Relaxed structures from a DFT study of Rh on Al's site at the 1/2⟨110⟩ edge dislocation in Al (Fm-3m)

They can include metastable forms and reference structures, such as a clean host or a free molecule. Learned potentials proposed many of the starting structures, and made any amorphous part.

The defect in the perfect supercell (Al287Rh), relaxed in PBEsol with the first 48 atoms held:
288
Lattice="22.7141 0 0 11.357 20.8642 0 0 0 9.8355" pbc="T T T"
Al 5.679 6.955 0
Al 8.518 6.955 0
Al 11.357 6.955 0
Al 14.196 6.955 0
Al 9.937 2.318 0.82
Al 18.455 9.273 0.82
Al 21.294 9.273 0.82
Al 24.134 9.273 0.82
Al 21.294 16.228 0.82
Al 8.518 4.637 1.639
Al 11.357 4.637 1.639
Al 19.875 11.591 1.639
Al 22.714 11.591 1.639
Al 9.937 0 2.459
Al 7.098 6.955 2.459
Al 9.937 6.955 2.459
Al 12.777 6.955 2.459
Al 21.294 13.91 2.459
Al 17.036 9.273 3.279
Al 19.875 9.273 3.279
Al 22.714 9.273 3.279
Al 25.553 9.273 3.279
Al 9.937 4.637 4.098
Al 21.294 11.591 4.098
Al 5.679 6.955 4.918
Al 8.518 6.955 4.918
Al 11.357 6.955 4.918
Al 14.196 6.955 4.918
Al 9.937 2.318 5.737
Al 18.455 9.273 5.737
Al 21.294 9.273 5.737
Al 24.134 9.273 5.737
Al 21.294 16.228 5.737
Al 8.518 4.637 6.557
Al 11.357 4.637 6.557
Al 19.875 11.591 6.557
Al 22.714 11.591 6.557
Al 9.937 0 7.377
Al 7.098 6.955 7.377
Al 9.937 6.955 7.377
Al 12.777 6.955 7.377
Al 21.294 13.91 7.377
Al 17.036 9.273 8.196
Al 19.875 9.273 8.196
Al 22.714 9.273 8.196
Al 25.553 9.273 8.196
Al 9.937 4.637 9.016
Al 21.294 11.591 9.016
Al 5.673 -0.002 0
Al 11.361 0.001 0.004
Al 14.203 0 0.008
Al 17.04 6.951 0.003
Al 19.88 6.952 0.003
Al 22.714 6.954 0.002
Al 25.552 6.952 0
Al 22.715 13.912 -0.001
Al 1.414 2.31 0.82
Al 4.256 2.312 0.82
Al 7.097 2.317 0.82
Al 12.778 2.318 0.821
Al 15.621 2.312 0.825
Al 18.464 2.312 0.822
Al 21.298 2.282 0.816
Al 7.098 9.273 0.82
Al 9.936 9.276 0.818
Al 12.773 9.273 0.821
Al 15.614 9.274 0.82
Al 26.973 9.274 0.819
Al 12.791 16.218 0.825
Al 15.611 16.233 0.817
Al 18.451 16.231 0.815
Al 24.137 16.232 0.822
Al 26.974 16.232 0.823
Al 29.795 16.217 0.83
Al 9.936 16.289 0.782
Al 2.834 4.629 1.639
Al 5.676 4.632 1.638
Al 14.2 4.633 1.639
Al 17.043 4.629 1.643
Al 19.883 4.629 1.642
Al 22.71 4.631 1.642
Al 8.518 11.596 1.635
Al 11.352 11.598 1.634
Al 14.19 11.595 1.637
Al 17.031 11.593 1.637
Al 25.556 11.594 1.637
Al 28.396 11.594 1.638
Al 11.322 18.549 1.583
Al 14.161 18.537 1.626
Al 17.024 18.547 1.638
Al 19.869 18.545 1.637
Al 22.719 18.546 1.641
Al 25.563 18.549 1.647
Al 28.425 18.542 1.634
Al 31.273 18.55 1.589
Al 12.746 20.849 2.443
Al 15.596 20.853 2.449
Al 29.842 20.853 2.449
Al 7.095 0.001 2.46
Al 12.78 0.003 2.465
Al 21.297 0.004 2.496
Al 18.46 6.95 2.462
Al 4.258 6.954 2.46
Al 15.618 6.953 2.46
Al 21.296 6.953 2.463
Al 24.132 6.951 2.461
Al 9.934 13.919 2.451
Al 12.769 13.912 2.457
Al 15.609 13.911 2.453
Al 18.452 13.912 2.455
Al 24.135 13.914 2.458
Al 26.976 13.913 2.46
Al 29.815 13.912 2.463
Al 26.99 20.857 2.458
Al 11.349 16.245 3.244
Al 31.235 16.245 3.25
Al 2.833 2.31 3.277
Al 5.674 2.313 3.279
Al 8.517 2.316 3.281
Al 11.357 2.317 3.28
Al 14.199 2.312 3.284
Al 17.043 2.311 3.282
Al 19.879 2.313 3.284
Al 22.715 2.313 3.28
Al 5.68 9.275 3.276
Al 8.517 9.275 3.275
Al 11.353 9.275 3.276
Al 14.192 9.274 3.277
Al 14.192 16.232 3.279
Al 17.03 16.231 3.274
Al 19.874 16.227 3.276
Al 22.713 16.227 3.279
Al 25.555 16.231 3.281
Al 28.396 16.23 3.291
Al 4.254 4.633 4.099
Al 7.094 4.632 4.098
Al 12.781 4.634 4.097
Al 15.623 4.633 4.1
Al 18.462 4.635 4.101
Al 21.297 4.628 4.102
Al 24.131 4.635 4.099
Al 7.101 11.593 4.098
Al 9.934 11.599 4.095
Al 12.77 11.593 4.096
Al 15.609 11.595 4.097
Al 18.451 11.594 4.099
Al 24.137 11.596 4.098
Al 26.977 11.595 4.097
Al 12.766 18.546 4.093
Al 15.611 18.544 4.093
Al 18.454 18.545 4.096
Al 21.294 18.546 4.098
Al 24.135 18.547 4.101
Al 26.978 18.549 4.103
Al 29.822 18.546 4.103
Al 32.651 18.546 4.098
Al 8.518 0.001 4.918
Al 11.357 0.001 4.92
Al 17.039 6.953 4.92
Al 19.879 6.952 4.92
Al 22.715 6.953 4.921
Al 25.552 6.953 4.921
Al 8.517 13.915 4.916
Al 11.352 13.915 4.913
Al 14.188 13.917 4.914
Al 17.033 13.916 4.913
Al 19.874 13.911 4.917
Al 22.714 13.912 4.916
Al 25.558 13.915 4.917
Al 28.398 13.918 4.92
Al 11.353 20.847 4.947
Al 14.192 20.862 4.906
Al 17.033 20.862 4.915
Al 25.559 20.861 4.922
Al 28.396 20.86 4.917
Al 31.239 20.847 4.953
Al 1.416 2.316 5.734
Al 4.255 2.315 5.737
Al 7.096 2.314 5.738
Al 12.78 2.316 5.741
Al 15.623 2.317 5.743
Al 18.463 2.316 5.739
Al 21.297 2.308 5.745
Al 7.1 9.277 5.735
Al 9.935 9.274 5.733
Al 12.772 9.278 5.734
Al 15.614 9.275 5.736
Al 26.974 9.274 5.737
Al 9.934 16.224 5.699
Al 12.746 16.239 5.748
Al 15.598 16.235 5.739
Al 18.452 16.225 5.731
Al 24.136 16.227 5.736
Al 26.992 16.239 5.748
Al 29.842 16.243 5.754
Al 17.026 18.543 6.55
Al 2.836 4.634 6.558
Al 5.676 4.633 6.559
Al 14.201 4.635 6.559
Al 17.042 4.633 6.56
Al 19.88 4.63 6.562
Al 22.714 4.632 6.561
Al 8.521 11.597 6.555
Al 11.348 11.599 6.554
Al 14.189 11.599 6.554
Al 17.032 11.595 6.557
Al 25.556 11.596 6.558
Al 28.398 11.599 6.557
Al 11.315 18.542 6.608
Al 14.163 18.55 6.563
Al 19.869 18.546 6.556
Al 22.719 18.547 6.559
Al 25.564 18.546 6.558
Al 31.267 18.543 6.613
Al 28.427 18.555 6.571
Al 1.436 0.011 7.366
Al 18.441 0.01 7.372
Al 4.259 6.954 7.377
Al 15.617 6.954 7.377
Al 18.459 6.955 7.376
Al 21.296 6.952 7.378
Al 24.134 6.955 7.376
Al 9.934 13.946 7.38
Al 12.767 13.916 7.375
Al 15.61 13.916 7.371
Al 18.454 13.91 7.375
Al 24.134 13.911 7.376
Al 26.976 13.916 7.377
Al 29.817 13.918 7.377
Al 32.652 20.803 7.414
Al 15.614 20.86 7.374
Al 18.452 20.86 7.375
Al 24.137 20.861 7.382
Al 26.978 20.859 7.38
Al 2.838 2.316 8.199
Al 5.675 2.312 8.199
Al 8.517 2.316 8.197
Al 11.358 2.317 8.199
Al 14.202 2.316 8.204
Al 17.037 2.317 8.201
Al 19.884 2.284 8.198
Al 22.709 2.283 8.2
Al 5.68 9.277 8.196
Al 8.518 9.274 8.195
Al 11.351 9.276 8.194
Al 14.192 9.277 8.193
Al 14.164 16.241 8.2
Al 17.028 16.228 8.188
Al 19.871 16.227 8.193
Al 22.717 16.231 8.199
Al 25.558 16.23 8.196
Al 28.423 16.244 8.202
Al 11.316 16.281 8.213
Al 31.267 16.286 8.212
Al 4.257 4.634 9.018
Al 7.097 4.636 9.017
Al 12.778 4.636 9.017
Al 15.618 4.636 9.021
Al 18.464 4.63 9.015
Al 21.297 4.615 9.019
Al 24.128 4.63 9.013
Al 7.104 11.598 9.019
Al 9.934 11.613 9.013
Al 12.767 11.598 9.017
Al 15.613 11.592 9.011
Al 18.454 11.591 9.014
Al 24.135 11.592 9.015
Al 26.974 11.594 9.013
Al 12.704 18.546 9.018
Al 15.603 18.546 9.012
Al 18.447 18.546 9.011
Al 21.294 18.546 9.016
Al 24.142 18.547 9.021
Al 26.985 18.546 9.02
Al 29.884 18.546 9.013
Rh 32.652 18.545 9.016
Al 8.522 13.945 9.832
Al 11.348 13.944 9.834
Al 14.194 13.911 9.831
Al 17.029 13.912 9.828
Al 19.873 13.912 9.833
Al 25.556 13.916 9.833
Al 28.393 13.911 9.833
Al 14.166 20.848 9.83
Al 31.273 20.81 9.819
Al 34.035 20.806 9.82
Al 19.871 20.861 9.833
Al 28.424 20.851 9.832
